Computed properties of CuAgAu2O4 (P21/m)

CuAgAu2O4 was modelled from AuO (C2/m; itself a constructed crystal) by making a 2 + 2 superlattice of Au and Ag (100) planes, then replacing 50% of the Ag by Cu in an ordered pattern.

How was it computed?
We optimised the atoms and lattice with plane-wave rev-vdW-DF2 in VASP, keeping the symmetry.

Computing times, on virtual CPUs of a shared Intel Xeon server
Method | k-points | One run
rev-vdW-DF2 (VASP) | 10×5×3 | not given
PBEsol+DMFT (w2dynamics) | 12×6×4 | 12 min on 16 CPUs
One run is the wall time to compute the 16-atom cell from scratch, at fixed geometry with those k-points, plus any analysis of its bands, orbitals and charges, which differs between methods. DMFT's k-points and times are for primitive cells, which can have fewer atoms, and one run covers its bands and all the iterations of its loop.

A machine-learned potential finds that this structure, once disturbed, distorts and gains at least 59 meV per atom.

Where are the atoms?
data_CuAgAu2O4
_symmetry_space_group_name_H-M 'P21/m'
_symmetry_Int_Tables_number 11
_cell_length_a 5.937
_cell_length_b 3.098
_cell_length_c 12.597
_cell_angle_alpha 90
_cell_angle_beta 99.24
_cell_angle_gamma 90
loop_
_atom_site_label
_atom_site_fract_x
_atom_site_fract_y
_atom_site_fract_z
O1 0.2035 0.25 0.0525
O2 0.2764 0.25 0.574
O3 0.6603 0.25 0.1561
O4 0.3128 0.75 0.3041
Cu1 0.9273 0.25 0.1017
Au1 0.0136 0.75 0.361
Ag1 0.4336 0.75 0.1061
Au2 0.5178 0.25 0.366

Ag has 4 O at 2.08 to 2.10 Å.

What does the calculation predict?
Formation energy (eV/atom): rev-vdW-DF2 gives −0.217
Volume per atom (Å³): rev-vdW-DF2 gives 14.29

It has no band gap in rev-vdW-DF2. r2SCAN+D3(BJ) in the program VASP has no result, as its relaxation didn't settle in 14 steps. The machine-learned potential MACE-MPA-0+D3(BJ) has no result, as it relaxes the crystal to another structure. Dynamical mean-field theory (PBEsol+DMFT in w2dynamics; U = 9.4 eV and J = 0.98 eV on Cu d; a static U of 8 eV on O p) describes the paramagnet at 600 K. Such results depend on U and J, and some true Mott insulators stay metals. The paramagnet is a Fermi liquid. It has a mass enhancement of 1.0 and no large unscreened d moment.